Relaxed surfaces of Ba5Ru8O28 (C2/m)

Miller indices refer to the conventional cell with roughly a = 5.2 Å, b = 9.1 Å, c = 26.3 Å, beta = 95.7°. A slab's termination, or an adsorbate's site, needn't be the most stable one. Unless it was free, the lattice is the bulk crystal's, which may come from another functional.

A (001) slab (5 Ba, 28 O and 8 Ru atoms, net moment 2 μB), relaxed in r2SCAN:
41
Lattice="5.2163 0 0 -2.609 4.5426 0 0 0 40.403" pbc="T T F"
O 1.246 0.684 7.95
O -1.362 3.893 7.954
Ba 3.878 0.021 8.883
O 1.943 0.021 10.724
O -0.35 1.746 10.658
O 2.258 2.839 10.658
Ru 1.271 1.534 11.724
Ru -1.337 3.051 11.724
O 0.667 0.022 12.781
O 2.864 1.791 12.796
O 0.256 2.794 12.796
Ba 3.866 0.022 14.544
O 1.851 0.022 16.311
O -0.36 1.769 16.314
O 2.248 2.818 16.314
Ru 1.249 1.534 17.373
Ru -1.359 3.053 17.373
O 0.649 0.022 18.435
O 2.858 1.77 18.433
O 0.249 2.817 18.433
Ba 3.851 0.023 20.201
O 1.837 0.023 21.968
O -0.373 1.771 21.97
O 2.235 2.818 21.97
Ru 1.236 1.534 23.03
Ru -1.372 3.054 23.03
O 0.635 0.023 24.092
O 2.845 1.769 24.089
O 0.237 2.819 24.089
Ba 3.837 0.023 25.859
O 1.818 0.024 27.622
O -0.38 1.794 27.607
O 2.229 2.797 27.607
Ru 1.214 1.536 28.679
Ru -1.394 3.053 28.679
O 0.542 0.024 29.679
O 2.835 1.749 29.745
O 0.227 2.842 29.745
Ba 3.824 0.024 31.52
O 1.239 0.694 32.449
O -1.37 3.904 32.453

A (11-5) slab (15 Ba, 84 O and 24 Ru atoms, net moment 2 μB), relaxed in r2SCAN with the first 41 atoms held:
123
Lattice="5.2376 0 0 -1.2315 33.4854 0 0 0 26.333" pbc="T T F"
O 1.199 14.216 11.479
O -0.119 10.469 11.834
O 0.853 7.707 11.913
O 3.468 0.475 12.039
O 2.474 3.213 11.965
O 0.037 13.818 12.004
O 3.844 29.448 12.092
O 1.194 22.206 12.231
O -0.398 26.712 12.166
O 2.216 19.462 12.287
Ru 4.489 8.704 12.373
Ru 1.857 1.453 12.508
Ru 3.229 27.688 12.635
O 3.479 7.085 12.737
Ru 0.599 20.439 12.769
Ba 1.882 11.872 12.918
O -0.386 33.319 12.865
Ba 4.482 4.618 13.039
O 2.218 26.068 12.993
O 2.852 9.39 13.139
O -0.387 18.83 13.194
Ba 0.617 30.853 13.167
O 0.247 2.152 13.34
Ba 3.22 23.602 13.294
Ba 0.583 16.349 13.415
O 1.619 28.387 13.468
Ru 1.866 7.781 13.564
O 4.223 21.136 13.596
Ru 4.474 0.532 13.699
Ru 0.607 26.767 13.825
O 0.248 8.758 14.046
Ru 3.213 19.517 13.96
O 1.271 6.014 14.102
O 2.862 1.509 14.167
O 2.626 32.257 14.241
O 2.428 14.402 14.329
O -1.004 27.745 14.294
O 1.611 20.513 14.42
O -0.009 25.008 14.368
O 2.584 17.751 14.499
O 1.265 14.005 14.854
O 2 12.831 7.866
O 4.58 5.795 8.108
O 0.705 32.046 8.246
O 3.35 10.348 8.432
O 3.308 24.789 8.374
O 0.864 3.327 8.52
O 3.619 16.855 8.549
O 2.23 29.574 8.649
O -0.403 22.318 8.78
Ru 1.828 11.472 8.893
O 0.786 9.906 8.987
O 2.404 16.685 9.045
Ru 4.543 4.357 9.054
O 3.521 2.767 9.164
Ru 0.673 30.604 9.185
Ru 3.275 23.348 9.314
O -0.348 29.013 9.294
O 2.253 21.759 9.424
Ba 1.88 7.4 9.516
O 0.067 12.187 9.62
Ba 4.503 0.179 9.668
Ba 3.797 14.436 9.718
Ba 0.638 26.415 9.797
Ru 4.436 10.547 9.947
O 2.828 5.007 9.951
Ba 3.235 19.147 9.971
Ru 1.893 3.361 10.096
O -1.046 31.252 10.082
O 1.556 23.999 10.211
Ru 3.261 29.603 10.225
Ru 0.627 22.349 10.357
O 3.882 8.741 10.534
O 2.824 11.653 10.466
O 1.27 1.54 10.644
O 0.298 4.445 10.611
O 1.665 30.684 10.743
O 2.641 27.779 10.77
O 4.528 16.806 10.855
O 0.029 20.518 10.904
O 4.266 23.428 10.873
O 3.288 16.599 11.321
O 4.414 11.622 15.012
O 2.436 7.702 15.429
O 3.436 4.792 15.46
O 3.175 11.414 15.478
O 5.061 0.441 15.563
O -0.432 31.022 15.59
O 2.166 23.775 15.722
O 1.194 26.68 15.689
O 3.821 19.48 15.799
O -0.36 16.567 15.867
Ru 1.838 5.871 15.976
O 0.909 4.221 16.122
Ru 3.21 32.103 16.108
Ru 0.571 24.86 16.237
O 2.279 30.454 16.251
Ba 4.468 9.073 16.362
Ru 3.267 17.673 16.386
O -0.363 23.213 16.382
Ba 1.826 1.805 16.536
Ba 3.905 13.784 16.615
O 2.398 16.033 16.713
Ba 3.199 28.042 16.665
Ba 0.585 20.821 16.817
O 0.211 6.461 16.909
Ru 4.427 4.873 17.019
O 1.581 32.693 17.039
Ru 0.56 31.102 17.148
O 4.181 25.453 17.169
O 0.061 11.536 17.288
O 1.679 18.314 17.346
Ru 3.159 23.863 17.279
Ru 0.637 16.748 17.44
O 2.868 5.902 17.553
O -0.997 32.132 17.684
O 4.083 11.365 17.784
O 1.601 24.893 17.813
O 4.353 17.872 17.901
O 4.394 3.431 17.959
O 0.528 29.66 18.087
O 3.123 22.425 18.225
O 0.465 15.389 18.467

A (113) slab (15 Ba, 84 O and 24 Ru atoms, net moment 6 μB), relaxed in r2SCAN with the first 55 atoms held:
123
Lattice="5.2376 0 0 -1.4087 30.7932 0 0 0 29.3708" pbc="T T F"
O 0.305 9.909 12.203
O 2.845 29.64 12.203
O 3.487 20.64 12.282
O 3.45 27.269 12.394
Ru 1.919 8.884 12.547
Ba 4.544 5.671 12.696
O 2.474 23.355 12.7
Ba 3.246 1.251 12.783
O 3.907 14.361 12.779
Ru -0.775 28.832 12.933
O 2.931 10.446 13.086
O 2.895 17.076 13.198
O 3.536 8.076 13.277
O 0.838 27.806 13.276
Ru -0.733 16.044 13.54
Ba 1.899 12.844 13.691
O -0.163 30.521 13.688
Ru 4.533 9.652 13.843
O 1.261 21.528 13.775
O -0.077 3.084 13.966
O 0.272 17.607 14.099
O 0.933 8.687 14.199
O 0.247 24.243 14.193
O 0.878 15.248 14.275
O 3.998 3.427 14.529
Ru 1.857 23.211 14.536
O -0.127 11.342 14.596
Ba -0.749 20.011 14.685
O 1.152 5.803 14.842
Ru 1.883 16.812 14.835
O 3.867 28.681 14.774
O 2.862 24.775 15.095
O 4.216 0.543 15.172
O 3.493 15.78 15.178
O 3.468 22.415 15.272
O -0.011 6.145 15.405
Ru -0.792 30.371 15.528
O 2.479 18.495 15.595
O 3.904 9.502 15.683
Ba 1.841 27.179 15.68
Ru -0.764 23.979 15.831
O 1.613 1.154 16.094
O 2.902 12.217 16.095
O 0.846 22.947 16.173
O 0.809 29.577 16.285
Ru 4.516 11.191 16.438
Ba 1.903 7.978 16.587
O -0.167 25.662 16.591
Ba 0.605 3.559 16.675
O 1.266 16.668 16.671
Ru 3.23 0.346 16.824
O 0.29 12.754 16.977
O 0.254 19.383 17.089
O 0.895 10.383 17.168
O 3.435 30.114 17.167
O 4.338 5.383 7.57
O 2.963 7.793 8.347
O 1.776 12.362 8.593
Ru 4.51 6.677 8.694
O 0.326 8.214 8.993
Ba 2.553 3.852 9.33
O 0.989 5.844 9.423
O 0.263 14.732 9.351
O -0.88 19.493 9.645
Ru 1.823 13.638 9.742
Ru 1.908 7.458 9.871
Ba 4.554 10.591 9.895
O 2.335 1.189 9.975
O 2.848 15.196 10.062
O 3.536 6.336 10.24
O 2.887 21.938 10.333
O 1.26 1.691 10.476
O 3.527 12.872 10.547
O 1.669 26.775 10.606
O 2.524 9.125 10.698
Ru -0.802 20.841 10.713
Ru 4.475 14.477 10.905
Ba 1.862 17.683 10.875
O 0.238 22.399 11.024
O 0.828 13.318 11.271
O 4.079 3.386 11.353
O 0.244 29.205 11.364
O 0.941 20.051 11.491
O 1.267 7.269 11.733
O -0.14 16.206 11.686
Ru 1.771 28.111 11.684
O 2.827 3.791 11.918
Ru 1.845 21.669 11.887
Ba -0.793 24.894 11.889
O 2.322 5.439 17.453
Ba 4.533 15.129 17.482
Ru 1.896 18.354 17.484
O 3.882 1.961 17.638
Ru 1.969 11.912 17.687
O 3.88 23.817 17.685
O 2.799 19.972 17.88
O 1.07 5.844 18.018
O 3.496 10.818 18.007
O 2.912 26.704 18.1
O 3.502 17.624 18.346
Ba 1.879 22.34 18.496
Ru -0.735 25.546 18.465
O 2.625 0.104 18.673
Ru -0.696 19.182 18.658
O 2.071 13.248 18.765
O 0.214 27.151 18.824
O 3.889 7.539 18.895
O 0.853 18.085 19.038
O 1.613 2.894 19.131
O 0.893 24.827 19.309
O 2.814 8.041 19.396
Ru 3.241 1.771 19.5
Ba -0.813 29.432 19.476
Ru 1.917 26.385 19.628
O -0.617 20.53 19.726
O 4.16 3.385 19.947
Ba 2.596 5.378 20.041
O 3.477 25.29 20.02
O 4.823 1.016 20.378
Ru 0.639 2.553 20.677
O 1.964 27.66 20.778
O 2.186 1.437 21.024
O 0.811 3.846 21.8

A (113) slab (15 Ba, 84 O and 24 Ru atoms, net moment 5.7 μB), relaxed in r2SCAN with the first 55 atoms held:
123
Lattice="5.2376 0 0 -1.4087 30.7932 0 0 0 29.3708" pbc="T T F"
O 0.305 9.909 12.203
O 2.845 29.64 12.203
O 3.487 20.64 12.282
O 3.45 27.269 12.394
Ru 1.919 8.884 12.547
Ba 4.544 5.671 12.696
O 2.474 23.355 12.7
Ba 3.246 1.251 12.783
O 3.907 14.361 12.779
Ru -0.775 28.832 12.933
O 2.931 10.446 13.086
O 2.895 17.076 13.198
O 3.536 8.076 13.277
O 0.838 27.806 13.276
Ru -0.733 16.044 13.54
Ba 1.899 12.844 13.691
O -0.163 30.521 13.688
Ru 4.533 9.652 13.843
O 1.261 21.528 13.775
O -0.077 3.084 13.966
O 0.272 17.607 14.099
O 0.933 8.687 14.199
O 0.247 24.243 14.193
O 0.878 15.248 14.275
O 3.998 3.427 14.529
Ru 1.857 23.211 14.536
O -0.127 11.342 14.596
Ba -0.749 20.011 14.685
O 1.152 5.803 14.842
Ru 1.883 16.812 14.835
O 3.867 28.681 14.774
O 2.862 24.775 15.095
O 4.216 0.543 15.172
O 3.493 15.78 15.178
O 3.468 22.415 15.272
O -0.011 6.145 15.405
Ru -0.792 30.371 15.528
O 2.479 18.495 15.595
O 3.904 9.502 15.683
Ba 1.841 27.179 15.68
Ru -0.764 23.979 15.831
O 1.613 1.154 16.094
O 2.902 12.217 16.095
O 0.846 22.947 16.173
O 0.809 29.577 16.285
Ru 4.516 11.191 16.438
Ba 1.903 7.978 16.587
O -0.167 25.662 16.591
Ba 0.605 3.559 16.675
O 1.266 16.668 16.671
Ru 3.23 0.346 16.824
O 0.29 12.754 16.977
O 0.254 19.383 17.089
O 0.895 10.383 17.168
O 3.435 30.114 17.167
O 4.342 5.399 7.562
O 2.978 7.813 8.35
O 1.781 12.375 8.584
Ru 4.52 6.687 8.689
O 0.339 8.222 8.986
Ba 2.569 3.851 9.333
O 1.001 5.854 9.41
O 0.269 14.742 9.354
O -0.881 19.497 9.643
Ru 1.828 13.643 9.74
O 2.398 1.165 9.949
Ru 1.918 7.463 9.868
Ba 4.553 10.583 9.893
O 2.852 15.2 10.063
O 3.548 6.344 10.236
O 2.888 21.94 10.334
O 1.309 1.638 10.44
O 3.531 12.875 10.542
O 1.671 26.805 10.584
O 2.525 9.132 10.7
Ru -0.801 20.842 10.713
Ru 4.479 14.477 10.905
Ba 1.862 17.681 10.874
O 0.239 22.4 11.025
O 4.083 3.382 11.342
O 0.833 13.32 11.268
O 0.24 29.206 11.366
O 0.941 20.051 11.49
O 1.27 7.271 11.728
O -0.139 16.207 11.688
Ru 1.774 28.117 11.688
O 2.82 3.792 11.899
Ru 1.845 21.669 11.888
Ba -0.795 24.894 11.894
O 2.329 5.438 17.472
Ba 4.536 15.129 17.477
Ru 1.896 18.354 17.483
O 3.879 1.959 17.643
Ru 1.967 11.906 17.683
O 3.879 23.816 17.682
O 2.8 19.972 17.881
O 1.066 5.847 18.029
O 3.5 10.817 18.005
O 2.908 26.703 18.103
O 3.502 17.623 18.346
Ba 1.878 22.342 18.497
Ru -0.739 25.546 18.466
O 2.624 0.098 18.67
Ru -0.696 19.181 18.658
O 2.069 13.217 18.787
O 0.21 27.148 18.829
O 3.84 7.591 18.93
O 0.853 18.083 19.037
O 1.601 2.886 19.135
O 0.888 24.823 19.308
O 2.751 8.064 19.422
Ru 3.231 1.767 19.503
Ba -0.813 29.44 19.478
Ru 1.913 26.38 19.631
O -0.616 20.526 19.728
O 4.148 3.376 19.961
Ba 2.58 5.379 20.038
O 3.472 25.281 20.017
O 4.81 1.007 20.385
Ru 0.629 2.543 20.682
O 1.959 27.648 20.787
O 2.171 1.417 21.021
O 0.807 3.831 21.809

A (132) slab (25 Ba, 140 O and 40 Ru atoms, net moment 6 μB), relaxed in r2SCAN with the first 75 atoms held:
205
Lattice="9.0468 0 0 2.1477 27.2604 0 0 0 28.8861" pbc="T T F"
O 1.581 7.602 12.109
O 5.072 7.588 12.1
O 7.794 22.858 12.106
O 3.758 0.653 12.233
O 3.31 11.258 12.231
Ru 6.284 24.036 12.424
Ru 9.301 24.035 12.422
Ru 1.801 12.432 12.573
Ru 4.82 12.431 12.568
O 7.792 25.219 12.774
O 3.311 13.605 12.909
O 5.892 2.784 12.99
O 1.551 17.275 13.042
O 5.028 17.277 13.04
Ba 3.28 21.294 13.097
O 4.959 25.25 13.137
O 10.586 25.309 13.144
O 0.534 5.668 13.197
O 6.162 5.727 13.204
Ba 7.84 9.684 13.244
O 6.092 13.7 13.301
O 9.57 13.702 13.299
O 3.081 0.933 13.351
O 7.81 17.373 13.432
O 3.328 5.758 13.568
Ru 6.301 18.546 13.773
Ru 9.319 18.545 13.768
Ru 1.82 6.943 13.919
Ru 4.837 6.941 13.917
O 5.215 3.064 14.108
O 7.811 19.719 14.11
O 3.327 8.12 14.235
O 6.049 23.39 14.241
O 9.539 23.375 14.232
Ba 5.635 0.153 14.297
O 1.563 11.78 14.388
O 5.039 11.783 14.386
Ba 3.292 15.798 14.443
O 5.022 19.816 14.498
O 10.593 19.814 14.5
Ba 7.849 4.183 14.59
O 9.583 8.207 14.645
O 6.092 8.221 14.654
O 3.258 23.477 14.651
O 8.269 1.273 14.778
O 7.821 11.878 14.776
Ru 4.765 24.654 14.967
Ru 10.795 24.655 14.969
Ru 6.312 13.051 15.118
Ru 9.331 13.05 15.113
O 3.257 25.838 15.318
O 1.357 3.403 15.535
O 7.822 14.224 15.454
O 6.062 17.895 15.587
O 9.539 17.896 15.585
Ba 7.791 21.913 15.642
O 1.626 6.346 15.749
O 5.045 6.288 15.742
O 6.051 25.929 15.689
O 9.47 25.87 15.682
Ba 3.305 10.303 15.789
O 1.557 14.32 15.846
O 5.034 14.321 15.844
O 7.592 1.552 15.896
O 3.274 17.992 15.977
O 7.839 6.378 16.113
Ru 1.765 19.166 16.318
Ru 4.784 19.165 16.313
Ru 6.331 7.562 16.464
Ru 9.348 7.561 16.462
O 0.679 3.683 16.653
O 3.275 20.338 16.655
O 7.838 8.739 16.78
O 5.004 23.995 16.777
O 10.56 24.009 16.786
O 5.953 5.094 7.647
O 1.292 16.388 7.584
O 0.734 4.902 7.822
O 5.25 16.16 7.792
O 7.769 18.091 8.361
O 3.335 6.681 8.511
O 6.525 1.261 8.738
Ba 7.799 8.198 8.701
Ru 4.837 5.511 8.83
Ru 6.31 16.972 8.839
Ru 9.303 16.979 8.762
O 5.858 22.486 8.827
O 3.398 4.287 8.917
Ru 1.889 5.522 8.916
O 9.776 22.346 8.894
O 5.333 10.72 8.979
O 1.297 10.763 8.967
O 7.854 15.776 9.023
O 5.357 18.575 9.45
O 10.046 18.578 9.495
O 0.785 7.092 9.599
O 5.71 7.107 9.607
O 3.257 24.239 9.575
O 5.848 1.902 9.673
Ba 3.313 14.595 9.707
O 7.831 12.676 9.782
Ba 8.441 2.873 9.856
O 7.838 10.227 10.049
Ru 4.774 23.11 9.954
Ru 10.835 23.109 9.992
Ru 6.343 11.536 10.116
Ru 9.325 11.544 10.117
O 3.322 21.918 10.126
Ba 7.655 26.538 10.246
Ba 7.882 20.488 10.348
O 7.925 0.266 10.494
O 9.815 16.402 10.479
O 1.689 1.886 10.625
O 5.173 4.94 10.576
Ba 3.347 8.928 10.643
O 5.988 16.526 10.611
O 9.559 24.583 10.603
O 5.763 24.689 10.63
O 1.584 5.01 10.667
O 1.496 13.046 10.744
O 5.122 13.038 10.734
O 3.341 16.86 10.772
O 7.874 5.257 10.857
Ru 1.769 17.954 11.194
Ru 4.809 18.023 11.204
Ru 6.318 6.332 11.339
O 7.23 0.9 11.448
Ru 9.356 6.373 11.374
O 3.286 19.135 11.504
O 7.869 7.571 11.566
O 5.156 22.59 11.702
O 10.503 22.632 11.748
O 1.002 2.248 11.845
O 6.031 11.036 11.864
O 9.638 11.04 11.863
Ba 7.866 15.123 11.86
Ba 3.324 26.932 11.947
Ba 3.374 3.427 11.992
O 6.16 19.21 11.954
O 9.496 19.187 11.971
Ba 1.063 0.91 16.894
Ba 3.261 4.665 16.939
O 6.135 12.41 16.915
O 9.472 12.387 16.932
O 3.435 2.089 17.041
Ba 7.765 16.474 17.026
O 5.993 20.557 17.023
O 9.6 20.56 17.022
O 5.128 8.965 17.138
O 1.429 9.007 17.185
O 7.762 24.026 17.32
O 6.254 3.436 17.438
O 3.298 12.462 17.382
Ru 6.276 25.224 17.512
Ru 9.313 25.265 17.547
Ru 1.776 13.574 17.682
Ru 4.816 13.643 17.692
O 7.757 26.34 18.029
O 3.244 14.737 18.114
O 5.089 18.551 18.142
O 1.463 18.559 18.153
Ba 3.238 22.669 18.243
O 5.001 26.587 18.219
O 2.748 2.451 18.261
O 0.822 6.908 18.256
O 6.072 7.014 18.283
O 9.643 15.071 18.275
O 10.459 26.657 18.31
O 5.559 4.071 18.392
O 5.816 15.195 18.407
Ba 7.75 11.109 18.538
Ba 7.977 5.058 18.64
O 3.263 9.679 18.76
Ru 6.306 20.053 18.769
Ru 9.288 20.061 18.77
O 7.793 21.37 18.837
Ru 1.811 8.487 18.932
Ru 4.797 8.488 18.894
Ba 5.043 1.463 19.03
O 7.8 18.921 19.104
O 7.635 2.434 19.213
Ba 3.272 17.002 19.179
O 3.328 7.358 19.311
O 5.799 24.504 19.287
O 9.922 24.49 19.279
O 1.228 13.021 19.436
O 5.586 13.018 19.391
O 7.777 15.82 19.863
O 5.287 20.834 19.919
O 10.299 20.877 19.907
O 1.039 0.049 19.969
O 5.855 9.251 19.992
Ru 9.321 14.625 20.047
Ru 4.696 26.075 19.97
O 6.959 3.076 20.148
O 0.727 9.111 20.059
Ru 6.329 14.618 20.124
Ru 10.795 26.086 20.056
Ba 7.832 23.399 20.185
O 3.249 24.916 20.375
O 7.862 13.506 20.525
O 1.335 15.437 21.094
O 5.851 26.695 21.064
O 9.678 26.503 21.239
O 5.293 15.209 21.302

A (132) slab (25 Ba, 140 O and 40 Ru atoms, net moment 6.3 μB), relaxed in r2SCAN with the first 75 atoms held:
205
Lattice="9.0468 0 0 2.1477 27.2604 0 0 0 28.8861" pbc="T T F"
O 1.581 7.602 12.109
O 5.072 7.588 12.1
O 7.794 22.858 12.106
O 3.758 0.653 12.233
O 3.31 11.258 12.231
Ru 6.284 24.036 12.424
Ru 9.301 24.035 12.422
Ru 1.801 12.432 12.573
Ru 4.82 12.431 12.568
O 7.792 25.219 12.774
O 3.311 13.605 12.909
O 5.892 2.784 12.99
O 1.551 17.275 13.042
O 5.028 17.277 13.04
Ba 3.28 21.294 13.097
O 4.959 25.25 13.137
O 10.586 25.309 13.144
O 0.534 5.668 13.197
O 6.162 5.727 13.204
Ba 7.84 9.684 13.244
O 6.092 13.7 13.301
O 9.57 13.702 13.299
O 3.081 0.933 13.351
O 7.81 17.373 13.432
O 3.328 5.758 13.568
Ru 6.301 18.546 13.773
Ru 9.319 18.545 13.768
Ru 1.82 6.943 13.919
Ru 4.837 6.941 13.917
O 5.215 3.064 14.108
O 7.811 19.719 14.11
O 3.327 8.12 14.235
O 6.049 23.39 14.241
O 9.539 23.375 14.232
Ba 5.635 0.153 14.297
O 1.563 11.78 14.388
O 5.039 11.783 14.386
Ba 3.292 15.798 14.443
O 5.022 19.816 14.498
O 10.593 19.814 14.5
Ba 7.849 4.183 14.59
O 9.583 8.207 14.645
O 6.092 8.221 14.654
O 3.258 23.477 14.651
O 8.269 1.273 14.778
O 7.821 11.878 14.776
Ru 4.765 24.654 14.967
Ru 10.795 24.655 14.969
Ru 6.312 13.051 15.118
Ru 9.331 13.05 15.113
O 3.257 25.838 15.318
O 1.357 3.403 15.535
O 7.822 14.224 15.454
O 6.062 17.895 15.587
O 9.539 17.896 15.585
Ba 7.791 21.913 15.642
O 1.626 6.346 15.749
O 5.045 6.288 15.742
O 6.051 25.929 15.689
O 9.47 25.87 15.682
Ba 3.305 10.303 15.789
O 1.557 14.32 15.846
O 5.034 14.321 15.844
O 7.592 1.552 15.896
O 3.274 17.992 15.977
O 7.839 6.378 16.113
Ru 1.765 19.166 16.318
Ru 4.784 19.165 16.313
Ru 6.331 7.562 16.464
Ru 9.348 7.561 16.462
O 0.679 3.683 16.653
O 3.275 20.338 16.655
O 7.838 8.739 16.78
O 5.004 23.995 16.777
O 10.56 24.009 16.786
O 10.29 16.457 7.541
O 5.952 5.069 7.658
O 5.295 16.308 7.666
O 0.739 4.877 7.828
O 7.774 18.16 8.372
O 3.337 6.664 8.512
O 6.526 1.257 8.736
Ba 7.798 8.203 8.699
Ru 4.837 5.496 8.838
Ru 6.305 17.02 8.8
Ru 9.302 17.044 8.756
O 5.863 22.5 8.822
O 3.398 4.273 8.932
Ru 1.889 5.509 8.921
O 9.776 22.355 8.89
O 5.327 10.703 8.988
O 1.309 10.753 8.977
O 7.832 15.858 9.038
O 5.42 18.593 9.458
O 10.071 18.618 9.494
O 0.779 7.079 9.595
O 5.717 7.094 9.605
O 3.257 24.248 9.578
O 5.849 1.899 9.671
O 7.83 12.674 9.766
Ba 3.305 14.553 9.793
Ba 8.435 2.876 9.851
Ru 4.775 23.116 9.95
O 7.84 10.221 10.048
Ru 10.836 23.114 9.991
Ru 6.345 11.531 10.114
Ru 9.325 11.541 10.115
O 3.324 21.921 10.118
Ba 7.659 26.531 10.249
Ba 7.876 20.559 10.394
O 7.925 0.272 10.496
O 9.803 16.441 10.466
O 5.929 16.486 10.549
O 1.693 1.877 10.625
O 5.173 4.935 10.588
O 9.556 24.586 10.603
O 5.752 24.697 10.634
O 1.579 5.003 10.673
Ba 3.346 8.958 10.655
O 5.138 13.043 10.731
O 1.473 13.059 10.742
O 3.327 16.88 10.744
O 7.873 5.249 10.867
Ru 1.771 17.973 11.197
Ru 4.811 18.005 11.213
Ru 6.319 6.331 11.342
O 7.227 0.911 11.445
Ru 9.356 6.372 11.374
O 3.306 19.132 11.525
O 7.867 7.569 11.564
O 5.163 22.586 11.694
O 10.5 22.628 11.744
O 1.007 2.227 11.842
O 6.034 11.038 11.863
O 9.637 11.042 11.861
Ba 7.857 15.124 11.868
O 6.164 19.193 11.947
Ba 3.331 26.904 11.923
Ba 3.371 3.429 11.998
O 9.496 19.195 11.968
Ba 1.066 0.907 16.888
O 6.135 12.402 16.918
O 9.468 12.404 16.939
O 3.43 2.11 17.044
Ba 3.254 4.693 16.963
Ba 7.775 16.473 17.018
O 5.995 20.555 17.025
O 9.598 20.559 17.023
O 5.132 8.969 17.142
O 1.421 9.011 17.193
O 7.765 24.028 17.322
O 6.257 3.426 17.441
O 3.279 12.465 17.361
Ru 6.276 25.225 17.512
Ru 9.312 25.266 17.544
Ru 1.773 13.592 17.673
Ru 4.814 13.624 17.689
O 7.759 26.347 18.019
O 3.258 14.716 18.142
O 5.111 18.538 18.144
O 10.493 18.554 18.155
Ba 3.239 22.639 18.231
O 5.006 26.594 18.213
O 2.744 2.459 18.261
O 0.832 6.9 18.252
O 6.075 7.01 18.284
O 9.702 15.111 18.337
O 10.458 26.662 18.298
O 5.559 4.064 18.39
O 5.828 15.156 18.42
Ba 7.756 11.038 18.492
Ba 7.973 5.066 18.637
O 3.261 9.676 18.768
Ru 6.307 20.056 18.771
Ru 9.286 20.066 18.772
O 7.791 21.376 18.838
Ru 1.81 8.481 18.936
Ru 4.795 8.482 18.895
Ba 5.049 1.46 19.035
Ba 3.28 17.044 19.093
O 7.801 18.923 19.12
O 7.635 2.437 19.215
O 3.328 7.349 19.308
O 5.806 24.518 19.291
O 9.915 24.503 19.281
O 1.165 13.004 19.428
O 5.56 12.979 19.392
O 7.8 15.738 19.848
O 5.276 20.844 19.909
O 10.304 20.894 19.898
O 1.039 0.063 19.954
O 5.855 9.242 19.996
Ru 4.696 26.087 19.965
Ru 10.795 26.101 20.048
O 6.958 3.079 20.15
O 0.722 9.097 20.064
Ru 6.329 14.552 20.13
Ru 9.327 14.577 20.086
Ba 7.833 23.394 20.187
O 3.248 24.933 20.375
O 7.857 13.436 20.514
O 5.846 26.72 21.058
O 1.29 15.289 21.22
O 9.679 26.528 21.228
O 5.342 15.14 21.345
